Relaxed crystal structures

Zr6RuBi2 (P-62m), relaxed in r2SCAN:
{"group": "P-62m", "cell": {"a": 7.986, "c": 3.68}, "sites": [["Zr", "3f", 0.3968, 0, 0], ["Zr", "3g", 0.7575, 0, 0.5], ["Ru", "1a", 0, 0, 0], ["Bi", "2d", "1/3", "2/3", 0.5]]}

Sc6OsBi2 (P-62m), relaxed in r2SCAN:
{"group": "P-62m", "cell": {"a": 7.737, "c": 4.046}, "sites": [["Sc", "3f", 0.3823, 0, 0], ["Sc", "3g", 0.7688, 0, 0.5], ["Os", "1a", 0, 0, 0], ["Bi", "2d", "1/3", "2/3", 0.5]]}

Lu6RhBi2 (P-62m), relaxed in r2SCAN:
{"group": "P-62m", "cell": {"a": 8.164, "c": 4.079}, "sites": [["Lu", "3f", 0.3885, 0, 0], ["Lu", "3g", 0.763, 0, 0.5], ["Rh", "1a", 0, 0, 0], ["Bi", "2d", "1/3", "2/3", 0.5]]}

Mg6IrBi2 (P-62m), relaxed in r2SCAN:
{"group": "P-62m", "cell": {"a": 7.568, "c": 4.146}, "sites": [["Mg", "3f", 0.3566, 0, 0], ["Mg", "3g", 0.7712, 0, 0.5], ["Ir", "1a", 0, 0, 0], ["Bi", "2d", "1/3", "2/3", 0.5]]}

Sc6TcBi2 (P-62m), relaxed in r2SCAN:
{"group": "P-62m", "cell": {"a": 7.727, "c": 4.064}, "sites": [["Sc", "3f", 0.3891, 0, 0], ["Sc", "3g", 0.7698, 0, 0.5], ["Tc", "1a", 0, 0, 0], ["Bi", "2d", "1/3", "2/3", 0.5]]}

Zr6FeBi2 (P-62m), relaxed in r2SCAN:
{"group": "P-62m", "cell": {"a": 7.883, "c": 3.732}, "sites": [["Zr", "3f", 0.3953, 0, 0], ["Zr", "3g", 0.7645, 0, 0.5], ["Fe", "1a", 0, 0, 0], ["Bi", "2d", "1/3", "2/3", 0.5]]}

Lu6PtBi2 (P-62m), relaxed in r2SCAN:
{"group": "P-62m", "cell": {"a": 8.183, "c": 4.082}, "sites": [["Lu", "3f", 0.3908, 0, 0], ["Lu", "3g", 0.7606, 0, 0.5], ["Pt", "1a", 0, 0, 0], ["Bi", "2d", "1/3", "2/3", 0.5]]}

Zr6CuPb2 (P-62m), relaxed in r2SCAN:
{"group": "P-62m", "cell": {"a": 7.869, "c": 3.749}, "sites": [["Zr", "3f", 0.3944, 0, 0], ["Zr", "3g", 0.7585, 0, 0.5], ["Cu", "1a", 0, 0, 0], ["Pb", "2d", "1/3", "2/3", 0.5]]}
